Crystal record: Cs4NaLi3Se4 (I-42m)

Cs4NaLi3Se4 was built from RbNaSe (P4/nmm; itself a constructed crystal) by replacing Rb by Cs, then replacing 75% of the Na by Li in an ordered pattern.

Method
Structure relaxed by r2SCAN in our DFT code. Also run on that structure: the hybrid HSE06 (VASP). Relaxed separately: PBEsol (our DFT code).

Computing times, on virtual CPUs of a shared AMD EPYC server
Method | k-points | One run
r2SCAN (our DFT code) | 4×4×4 | 54 s on 1 CPU
PBEsol (our DFT code) | 4×4×4 | 36 s on 1 CPU
mBJ (VASP) | 4×4×4 | not given
HSE06 (VASP) | 2×2×2 | not given
One run is the wall time to compute the 12-atom cell from scratch, at fixed geometry with those k-points, plus any analysis of its bands, orbitals and charges, which differs between methods.

Structure
The crystal is tetragonal (I-42m). Its primitive cell in extended XYZ format, in Å:
12
Lattice="-4.7829 4.7829 0 -4.7829 -4.7829 0 4.7829 0 7.9612" pbc="T T T"
Li 0 0 0
Li -4.783 0 0
Li -2.391 2.391 0
Na -2.391 -2.391 0
Se 2.391 0.098 6.581
Se -2.391 -0.098 6.581
Se -4.88 -2.391 1.381
Se -4.685 2.391 1.381
Cs -7.174 0.015 2.733
Cs -2.391 -0.015 2.733
Cs -0.015 2.391 5.228
Cs 0.015 -2.391 5.228

Properties
Property | Method and value
Band gap (eV) | r2SCAN gives 2.90, HSE06 gives 3.29, PBEsol gives 2.42
Formation energy (eV/atom) | r2SCAN gives −1.361, PBEsol gives −1.178
Volume per atom (Å³) | r2SCAN gives 30.35, PBEsol gives 29.15
Mean static permittivity | r2SCAN gives 9.0, PBEsol gives 9.6
Bulk modulus (GPa) | PBEsol gives 20
Harmonic-mean electron mass (m_e) | PBEsol gives 0.370

In r2SCAN the gap is indirect; the valence edge is mainly Se p; the conduction edge is mainly Cs d and Li s. mBJ in the program VASP disagrees on the harmonic-mean electron mass, giving 0.735 m_e.

Stability
At 0 K, r2SCAN finds no imaginary vibration at the zone centre. Its r2SCAN energy of mixing from CsNaSe and CsLiSe in the P4/nmm structure is +10 meV/atom.